Relaxed structures from a DFT study of one Au atom on free-standing pristine monolayer 1T-HfSe2

They can include metastable forms and reference structures, such as a clean host or a free molecule. Learned potentials proposed many of the starting structures, and made any amorphous part.

A slab (AuHf16Se32, net moment 1 μB), relaxed in r2SCAN+rVV10:
49
Lattice="15.019 0 0 -7.5095 13.0068 0 0 0 17" pbc="T T F"
Se 4.683 2.708 6.656
Se 8.453 2.706 6.655
Se 2.781 5.98 6.725
Se 6.57 5.971 6.657
Se 10.357 5.981 6.725
Se -0.941 12.428 6.723
Se 0.865 2.693 6.805
Se 12.274 2.696 6.805
Se -0.938 5.954 6.768
Se -2.826 9.216 6.768
Se 0.945 9.219 6.767
Se 4.668 9.284 6.805
Se 8.468 9.286 6.806
Se -4.743 12.412 6.805
Se 2.867 12.412 6.803
Se 6.57 12.464 6.947
Hf 2.85 1.648 8.212
Hf 6.57 1.629 8.239
Hf 10.282 1.649 8.209
Hf 4.689 4.874 8.24
Hf 8.444 4.881 8.24
Hf 6.566 8.084 8.21
Hf 0.949 4.897 8.33
Hf 12.186 4.888 8.329
Hf -0.943 8.13 8.295
Hf 2.813 8.117 8.328
Hf 10.33 8.114 8.329
Hf -2.804 11.391 8.328
Hf 0.916 11.384 8.326
Hf -0.937 1.67 8.467
Hf -6.542 11.359 8.472
Hf 4.655 11.369 8.471
Se 4.721 0.572 9.814
Se 8.418 0.575 9.812
Se 2.857 3.804 9.816
Se 6.569 3.794 9.793
Se 10.284 3.803 9.814
Se 4.705 7.008 9.814
Se 8.433 7.006 9.814
Se 0.928 7.05 9.881
Se -2.809 7.052 9.881
Se -4.648 10.272 9.95
Se -0.938 10.289 9.88
Se 2.769 10.27 9.949
Se -0.942 3.843 9.951
Se 1.21 0.702 10.06
Se 11.923 0.694 10.059
Se 6.575 9.987 10.057
Au 6.568 12.472 10.345

A slab (AuHf16Se32, net moment 1 μB), relaxed in r2SCAN+rVV10:
49
Lattice="15.019 0 0 -7.5095 13.0068 0 0 0 17" pbc="T T F"
Se 4.722 2.7 6.715
Se -0.946 5.937 6.748
Se 10.334 5.947 6.743
Se 2.799 5.971 6.722
Se 6.592 5.95 6.723
Se 8.421 9.148 6.715
Se -2.801 9.204 6.73
Se 0.957 9.23 6.749
Se -4.638 12.523 6.697
Se -0.916 12.466 6.738
Se 8.497 2.685 6.772
Se 0.89 2.641 6.865
Se 12.278 2.659 6.89
Se 4.731 9.289 6.876
Se 2.902 12.424 6.892
Se 6.536 12.481 6.968
Hf -6.36 11.275 8.036
Hf 6.611 1.623 8.32
Hf 2.901 1.733 8.316
Hf -2.786 4.831 8.338
Hf 8.473 4.849 8.324
Hf 0.938 4.906 8.3
Hf 4.707 4.871 8.27
Hf 6.519 8.005 8.336
Hf -4.652 8.056 8.303
Hf -0.949 8.135 8.277
Hf 2.788 8.114 8.304
Hf -2.723 11.385 8.298
Hf 0.996 11.379 8.336
Hf 10.342 1.616 8.369
Hf -0.859 1.598 8.604
Hf 4.755 11.32 8.617
Se -4.74 10.331 9.807
Se 4.715 0.53 9.852
Se 8.426 0.539 9.903
Se 6.561 3.799 9.859
Se 10.318 3.816 9.905
Se 2.845 3.852 9.863
Se 0.928 7.048 9.867
Se 4.65 6.983 9.87
Se 8.473 7.036 9.861
Se -2.812 7.088 9.873
Se -0.973 10.275 9.872
Se -0.949 3.926 9.962
Se 2.687 10.237 9.967
Se 12.12 0.594 10.064
Se 1.122 1.043 10.272
Se 6.198 9.876 10.303
Au 7.294 12.031 10.276

A slab (AuHf16Se32, net moment 1 μB), relaxed in r2SCAN+rVV10:
49
Lattice="15.019 0 0 -7.5095 13.0068 0 0 0 17" pbc="T T F"
Se -0.942 5.962 6.334
Se 2.815 5.96 6.334
Se 0.936 9.217 6.333
Se 0.936 2.677 6.353
Se 4.705 2.708 6.366
Se 8.443 2.71 6.375
Se 12.188 2.709 6.363
Se 6.578 5.952 6.364
Se 10.313 5.951 6.365
Se -2.847 9.229 6.354
Se 4.718 9.228 6.351
Se 8.448 9.249 6.419
Se -4.727 12.448 6.42
Se 6.6 12.449 6.416
Se -0.938 12.479 6.365
Se 2.81 12.48 6.361
Hf 10.314 1.629 7.947
Hf 2.843 1.653 7.92
Hf 14.044 1.66 7.919
Hf -2.813 4.883 7.902
Hf 0.935 4.881 7.889
Hf 4.679 4.878 7.903
Hf -0.947 8.132 7.889
Hf 2.817 8.135 7.886
Hf 6.557 8.081 7.918
Hf 10.331 8.088 7.921
Hf -2.781 11.4 7.92
Hf 0.932 11.371 7.9
Hf 4.648 11.401 7.917
Hf 8.438 11.378 7.941
Hf 6.575 1.632 7.953
Hf 8.446 4.873 7.951
Se 0.937 7.046 9.444
Se 4.681 0.536 9.504
Se 8.447 0.53 9.484
Se 12.207 0.538 9.5
Se -0.941 3.824 9.466
Se 2.814 3.825 9.467
Se 6.557 3.801 9.486
Se 10.335 3.8 9.484
Se -2.792 7.032 9.467
Se 4.667 7.034 9.466
Se 8.445 7.054 9.503
Se 6.412 10.209 9.543
Se -0.914 10.284 9.466
Se 2.79 10.284 9.464
Se 0.936 0.736 9.552
Se -4.529 10.2 9.553
Au -6.559 11.388 10.667

A slab (AuHf16Se32, net moment 1 μB), relaxed in r2SCAN+rVV10:
49
Lattice="15.019 0 0 -7.5095 13.0068 0 0 0 17" pbc="T T F"
Se 0.936 2.723 5.798
Se 4.721 2.727 5.777
Se 8.446 2.714 5.824
Se 12.173 2.727 5.777
Se -0.947 5.967 5.815
Se 2.822 5.965 5.815
Se 6.574 5.96 5.824
Se 10.319 5.959 5.824
Se -2.819 9.204 5.816
Se 0.938 9.215 5.818
Se 4.692 9.204 5.816
Se 8.447 9.182 5.779
Se -4.684 12.458 5.8
Se -0.934 12.468 5.815
Se 2.809 12.47 5.816
Se 6.558 12.457 5.801
Hf 2.86 1.654 7.306
Hf 14.032 1.658 7.307
Hf 8.443 11.324 7.311
Hf 6.575 1.628 7.378
Hf 10.317 1.623 7.378
Hf 0.936 4.882 7.355
Hf 4.689 4.88 7.378
Hf 8.446 4.882 7.384
Hf 12.197 4.881 7.378
Hf -4.691 8.13 7.379
Hf -0.941 8.131 7.375
Hf 2.813 8.135 7.375
Hf 6.562 8.125 7.379
Hf -2.821 11.387 7.357
Hf 0.933 11.376 7.375
Hf 4.692 11.387 7.357
Se 0.938 0.544 8.819
Se 4.677 0.548 8.913
Se 8.447 0.543 8.934
Se 12.215 0.548 8.914
Se -0.939 3.778 8.913
Se 2.813 3.779 8.913
Se 6.564 3.79 8.933
Se 10.33 3.792 8.933
Se -2.817 7.046 8.934
Se 0.936 7.036 8.925
Se 4.691 7.046 8.935
Se 8.446 7.049 8.934
Se -4.707 10.305 8.915
Se -0.947 10.302 8.926
Se 2.821 10.3 8.926
Se 6.582 10.306 8.916
Au 0.947 0.563 11.223

A slab (AuHf16Se32, net moment 1 μB), relaxed in r2SCAN+rVV10:
49
Lattice="15.019 0 0 -7.5095 13.0068 0 0 0 17" pbc="T T F"
Se -4.178 12.558 6.742
Se 6.01 12.593 6.688
Au -6.596 12.729 6.725
Se 0.941 2.819 6.937
Se 4.8 2.794 7.041
Se 12.082 2.805 7.034
Se 8.441 2.732 7.138
Se -0.954 5.993 7.099
Se 2.829 5.992 7.095
Se 6.608 5.991 7.127
Se 10.287 5.994 7.131
Se 0.935 9.238 7.143
Se 4.696 9.202 7.138
Se -0.879 12.482 7.145
Se 2.734 12.486 7.132
Se -2.817 9.204 7.157
Se 8.455 9.285 7.192
Hf 2.828 1.555 8.4
Hf 14.053 1.554 8.38
Hf 0.936 4.872 8.634
Hf 6.591 1.654 8.706
Hf 10.295 1.657 8.7
Hf -2.789 4.839 8.666
Hf 4.665 4.841 8.662
Hf 8.445 4.903 8.725
Hf -4.644 8.063 8.706
Hf -0.923 8.106 8.685
Hf 2.802 8.107 8.675
Hf 6.528 8.072 8.693
Hf -2.683 11.376 8.697
Hf 0.937 11.379 8.732
Hf 4.559 11.38 8.662
Hf 8.469 11.162 8.962
Se 0.929 0.593 10.032
Se 4.608 0.565 10.143
Se 12.285 0.561 10.124
Se -0.933 3.712 10.109
Se 2.808 3.717 10.113
Se 0.944 7.005 10.229
Se 8.446 0.575 10.283
Se 6.543 3.804 10.255
Se 10.347 3.801 10.253
Se -2.804 7.04 10.266
Se 4.684 7.047 10.255
Se 8.443 7.042 10.271
Se -4.619 10.289 10.312
Se -0.933 10.28 10.292
Se 2.818 10.288 10.276
Se 6.502 10.305 10.278

A slab (AuHf16Se32, net moment 1 μB), relaxed in r2SCAN+rVV10:
49
Lattice="15.019 0 0 -7.5095 13.0068 0 0 0 17" pbc="T T F"
Se 1.064 2.774 6.494
Se 4.759 2.766 6.607
Se -2.844 9.179 6.648
Se 10.335 5.925 6.73
Se -0.956 5.952 6.663
Se 2.867 6.001 6.653
Se 6.631 5.992 6.733
Se 0.957 9.225 6.688
Se -4.744 12.437 6.68
Se -0.915 12.449 6.67
Se 12.165 2.618 6.836
Se 8.492 2.683 6.751
Se 8.438 9.21 6.752
Se 4.708 9.323 6.857
Se 6.47 12.431 6.91
Se 2.913 12.464 6.921
Hf -0.686 1.807 7.994
Hf 2.977 1.673 8.111
Hf 6.595 1.626 8.237
Hf 4.727 4.911 8.249
Hf 1.012 4.992 8.188
Hf -0.943 8.122 8.206
Hf -2.825 11.364 8.182
Hf -2.8 4.882 8.283
Hf 8.464 4.9 8.33
Hf -4.678 8.121 8.276
Hf 6.568 8.121 8.33
Hf 2.853 8.172 8.264
Hf 0.889 11.345 8.266
Hf 8.444 11.346 8.304
Hf 10.235 1.621 8.439
Hf 4.638 11.434 8.669
Se -0.847 3.759 9.739
Se 2.843 3.791 9.722
Se 4.654 0.539 9.754
Se 1.153 0.574 9.847
Se 6.558 3.782 9.816
Se -2.775 7.039 9.818
Se 0.909 7.009 9.802
Se 4.688 7.024 9.848
Se -4.644 10.287 9.819
Se -0.985 10.274 9.788
Se 8.279 0.502 9.87
Se 10.372 3.823 9.891
Se 8.482 7.038 9.884
Se 2.659 10.159 9.938
Se 6.658 10.244 9.967
Au 13.771 0.499 10.337
Se 11.421 0.254 10.506

A slab (AuHf16Se32, net moment 1 μB), relaxed in r2SCAN+rVV10:
49
Lattice="15.019 0 0 -7.5095 13.0068 0 0 0 17" pbc="T T F"
Se 12.075 2.761 6.494
Se 8.379 2.753 6.607
Se -0.923 5.939 6.666
Se 2.804 5.911 6.735
Se 6.506 5.979 6.736
Se 10.271 5.987 6.653
Se -2.837 9.212 6.688
Se 0.965 9.164 6.652
Se -0.965 12.436 6.671
Se 2.864 12.423 6.683
Se 0.974 2.607 6.839
Se 4.647 2.671 6.753
Se 4.7 9.197 6.756
Se 8.43 9.31 6.858
Se 6.668 12.417 6.912
Se -4.793 12.452 6.921
Hf 13.824 1.793 7.995
Hf 10.161 1.659 8.11
Hf 6.544 1.612 8.239
Hf 8.411 4.897 8.249
Hf 12.125 4.979 8.189
Hf -0.937 8.108 8.209
Hf 0.942 11.35 8.185
Hf 0.919 4.866 8.288
Hf 4.675 4.888 8.334
Hf 2.798 8.109 8.282
Hf 6.573 8.109 8.333
Hf 10.287 8.16 8.262
Hf -2.771 11.332 8.266
Hf 4.693 11.333 8.309
Hf 2.906 1.609 8.44
Hf -6.519 11.422 8.67
Se -1.035 3.745 9.742
Se 10.295 3.777 9.721
Se 8.485 0.526 9.756
Se 11.985 0.563 9.848
Se 6.582 3.768 9.818
Se -2.791 6.996 9.803
Se 0.893 7.025 9.822
Se 8.451 7.01 9.847
Se -0.896 10.261 9.791
Se 2.764 10.274 9.824
Se 4.861 0.488 9.871
Se 2.767 3.809 9.895
Se 4.657 7.024 9.888
Se -4.54 10.146 9.938
Se 6.482 10.23 9.97
Au 14.386 0.485 10.339
Se 1.719 0.242 10.506

A slab (AuHf16Se32, net moment 1 μB), relaxed in r2SCAN+rVV10:
49
Lattice="15.019 0 0 -7.5095 13.0068 0 0 0 17" pbc="T T F"
Se 5.787 12.77 6.492
Au -6.883 12.519 6.662
Se 1.023 2.779 7.03
Se 12.045 2.864 7.062
Se 2.849 5.985 7.112
Se 4.738 9.199 7.104
Se 2.645 12.522 7.128
Se 4.741 2.735 7.176
Se 8.401 2.748 7.21
Se -0.946 5.999 7.152
Se 6.613 5.983 7.178
Se 10.296 6.014 7.198
Se 0.923 9.241 7.181
Se -4.481 12.446 7.154
Se -0.98 12.484 7.243
Se -2.79 9.232 7.278
Se 8.541 9.265 7.259
Hf 14.025 1.587 8.331
Hf 4.598 11.399 8.558
Hf 2.812 1.677 8.692
Hf 10.277 1.678 8.734
Hf -2.782 4.849 8.737
Hf 0.932 4.901 8.666
Hf 4.707 4.901 8.718
Hf 2.831 8.121 8.666
Hf 6.587 8.143 8.711
Hf 6.564 1.659 8.815
Hf 8.442 4.902 8.792
Hf -4.619 8.03 8.813
Hf -0.905 8.112 8.75
Hf 0.961 11.397 8.76
Hf -2.656 11.351 8.887
Hf -6.319 11.215 9.008
Se 0.837 0.592 10.089
Se 12.298 0.556 10.078
Se -0.924 3.699 10.142
Se 2.805 3.812 10.244
Se 2.859 10.339 10.245
Se 6.532 10.403 10.16
Se 4.642 0.586 10.317
Se 8.47 0.573 10.329
Se 6.541 3.844 10.348
Se 10.343 3.797 10.311
Se -2.765 7.022 10.348
Se 0.999 7.03 10.264
Se 4.701 7.098 10.264
Se 8.429 7.07 10.334
Se -0.874 10.257 10.391
Se -4.568 10.248 10.508
